Relaxed structures from a DFT study of Br on Ir's site in Ir (Fm-3m)

They can include metastable forms and reference structures, such as a clean host or a free molecule. Learned potentials proposed many of the starting structures, and made any amorphous part.

A periodic cell (BrIr215), relaxed in r2SCAN:
216
Lattice="0 11.5368 11.5368 11.5368 0 11.5368 11.5368 11.5368 0" pbc="T T T"
Ir 3.856 3.856 0
Ir 5.775 5.775 0
Ir 7.68 7.679 0
Ir 3.854 1.926 1.927
Ir 5.771 3.846 1.924
Ir 1.931 3.861 1.931
Ir 3.847 5.77 1.924
Ir 7.691 5.766 1.925
Ir 5.767 7.69 1.926
Ir 9.613 7.689 1.924
Ir 7.686 9.61 1.925
Ir 9.576 11.514 1.961
Ir 11.537 13.501 1.978
Ir 5.769 1.924 3.844
Ir 3.849 3.847 3.849
Ir 7.691 3.845 3.846
Ir 1.924 5.77 3.847
Ir 5.769 5.768 3.847
Ir 9.612 5.766 3.846
Ir 3.845 7.691 3.845
Ir 7.691 7.69 3.846
Ir 5.766 9.611 3.847
Ir 11.537 11.526 3.83
Ir 3.859 0 3.859
Ir 1.927 1.926 3.854
Ir 0 3.856 3.856
Ir 11.537 7.679 3.857
Ir 9.611 9.61 3.85
Ir 13.462 9.61 3.85
Ir 7.678 11.537 3.859
Ir 9.61 13.462 3.854
Ir 5.768 0.002 5.768
Ir 3.844 1.924 5.769
Ir 7.693 1.924 5.767
Ir 1.924 3.846 5.771
Ir 5.768 3.847 5.768
Ir 9.613 3.846 5.766
Ir 0 5.775 5.775
Ir 3.847 5.768 5.769
Ir 7.69 5.768 5.768
Ir 11.537 5.775 5.762
Ir 1.926 7.69 5.767
Ir 5.768 7.689 5.768
Ir 9.611 7.69 5.77
Ir 3.847 9.611 5.766
Ir 7.69 9.611 5.771
Ir 11.537 9.614 5.769
Ir 15.384 9.611 5.771
Ir 5.768 11.539 5.768
Ir 9.614 11.535 5.77
Ir 13.459 11.535 5.77
Ir 7.693 13.461 5.769
Ir 11.537 13.457 5.771
Ir 9.613 15.383 5.771
Ir 7.678 0 7.678
Ir 5.767 1.924 7.693
Ir 9.61 1.926 7.683
Ir 3.846 3.845 7.691
Ir 7.688 3.847 7.688
Ir 11.537 3.856 7.68
Ir 1.925 5.766 7.691
Ir 5.768 5.768 7.69
Ir 9.613 5.77 7.69
Ir 13.461 5.77 7.69
Ir 0 7.679 7.68
Ir 3.846 7.69 7.691
Ir 7.692 7.691 7.692
Ir 11.537 7.693 7.691
Ir 15.382 7.691 7.692
Ir 1.925 9.61 7.686
Ir 5.771 9.611 7.69
Ir 9.614 9.614 7.692
Ir 13.459 9.614 7.692
Ir 17.303 9.611 7.69
Ir 3.859 11.537 7.678
Ir 7.692 11.537 7.692
Ir 11.537 11.537 7.692
Ir 15.382 11.537 7.692
Ir 5.769 13.461 7.693
Ir 9.615 13.459 7.692
Ir 13.459 13.459 7.692
Ir 7.691 15.381 7.691
Ir 11.537 15.381 7.692
Ir 9.612 17.303 7.691
Ir 7.683 1.926 9.61
Ir 5.766 3.846 9.613
Ir 9.606 3.861 9.606
Ir 13.468 3.861 9.606
Ir 3.846 5.766 9.612
Ir 7.69 5.77 9.613
Ir 11.537 5.772 9.614
Ir 15.384 5.77 9.613
Ir 1.924 7.689 9.613
Ir 5.77 7.69 9.611
Ir 9.614 7.693 9.614
Ir 13.46 7.693 9.614
Ir 3.85 9.61 9.611
Ir 7.692 9.614 9.614
Ir 11.537 9.614 9.614
Ir 15.382 9.614 9.614
Ir 19.223 9.61 9.611
Ir 1.961 11.514 9.576
Ir 5.77 11.535 9.614
Ir 9.614 11.536 9.614
Ir 13.459 11.536 9.614
Ir 17.303 11.535 9.614
Ir 3.854 13.462 9.61
Ir 7.692 13.459 9.615
Ir 11.537 13.459 9.614
Ir 15.382 13.459 9.615
Ir 5.771 15.383 9.613
Ir 9.615 15.382 9.615
Ir 13.459 15.382 9.615
Ir 7.691 17.303 9.612
Ir 11.537 17.304 9.615
Ir 9.613 19.226 9.613
Ir 11.537 21.117 9.591
Br 11.537 0.333 11.537
Ir 7.68 3.856 11.537
Ir 11.537 3.85 11.537
Ir 5.762 5.775 11.537
Ir 9.614 5.772 11.537
Ir 13.459 5.772 11.537
Ir 3.857 7.679 11.537
Ir 7.691 7.693 11.537
Ir 11.537 7.694 11.537
Ir 15.382 7.693 11.537
Ir 5.769 9.614 11.537
Ir 9.614 9.614 11.537
Ir 13.46 9.614 11.537
Ir 17.304 9.614 11.537
Ir 3.83 11.526 11.537
Ir 7.692 11.537 11.537
Ir 11.537 11.537 11.537
Ir 15.381 11.537 11.537
Ir 19.244 11.526 11.537
Ir 1.978 13.501 11.537
Ir 5.771 13.457 11.537
Ir 9.614 13.459 11.537
Ir 13.459 13.459 11.537
Ir 17.303 13.457 11.537
Ir 21.095 13.501 11.537
Ir 7.692 15.381 11.537
Ir 11.537 15.381 11.537
Ir 15.381 15.381 11.537
Ir 9.615 17.304 11.537
Ir 13.459 17.304 11.537
Ir 11.537 19.25 11.537
Ir 9.591 21.117 11.537
Ir 13.483 21.117 11.537
Ir 9.606 3.861 13.468
Ir 7.69 5.77 13.461
Ir 11.537 5.772 13.459
Ir 9.614 7.693 13.46
Ir 13.46 7.693 13.46
Ir 3.85 9.61 13.462
Ir 7.692 9.614 13.459
Ir 11.537 9.614 13.46
Ir 15.382 9.614 13.459
Ir 5.77 11.535 13.459
Ir 9.614 11.536 13.459
Ir 13.459 11.536 13.459
Ir 17.303 11.535 13.459
Ir 7.692 13.459 13.459
Ir 11.537 13.459 13.459
Ir 15.382 13.459 13.459
Ir 19.22 13.462 13.464
Ir 9.615 15.382 13.459
Ir 13.459 15.382 13.459
Ir 17.303 15.383 13.46
Ir 11.537 17.304 13.459
Ir 15.382 17.303 13.462
Ir 13.461 19.226 13.461
Ir 17.307 19.227 13.463
Ir 11.537 21.117 13.483
Ir 13.498 23.051 13.498
Ir 9.613 5.77 15.384
Ir 7.692 7.691 15.382
Ir 11.537 7.693 15.382
Ir 5.771 9.611 15.384
Ir 9.614 9.614 15.382
Ir 13.459 9.614 15.382
Ir 7.692 11.537 15.382
Ir 11.537 11.537 15.381
Ir 15.382 11.537 15.382
Ir 9.615 13.459 15.382
Ir 13.459 13.459 15.382
Ir 17.304 13.461 15.381
Ir 11.537 15.381 15.381
Ir 15.382 15.381 15.382
Ir 19.225 15.384 15.385
Ir 13.462 17.303 15.382
Ir 17.305 17.305 15.384
Ir 15.383 19.226 15.383
Ir 7.69 9.611 17.303
Ir 11.537 9.614 17.304
Ir 9.614 11.535 17.303
Ir 13.459 11.535 17.303
Ir 11.537 13.457 17.303
Ir 15.381 13.461 17.304
Ir 13.46 15.383 17.303
Ir 17.305 15.383 17.305
Ir 15.384 17.305 17.305
Ir 19.227 17.305 17.306
Ir 13.463 19.227 17.307
Ir 17.305 19.226 17.305
Ir 21.148 19.227 17.304
Ir 9.611 9.61 19.223
Ir 11.537 11.526 19.244
Ir 13.464 13.462 19.22
Ir 15.385 15.384 19.225
Ir 17.306 17.305 19.227
Ir 19.228 19.226 19.228
Ir 11.537 13.501 21.095
Ir 17.304 19.227 21.148
Ir 21.112 23.051 21.112
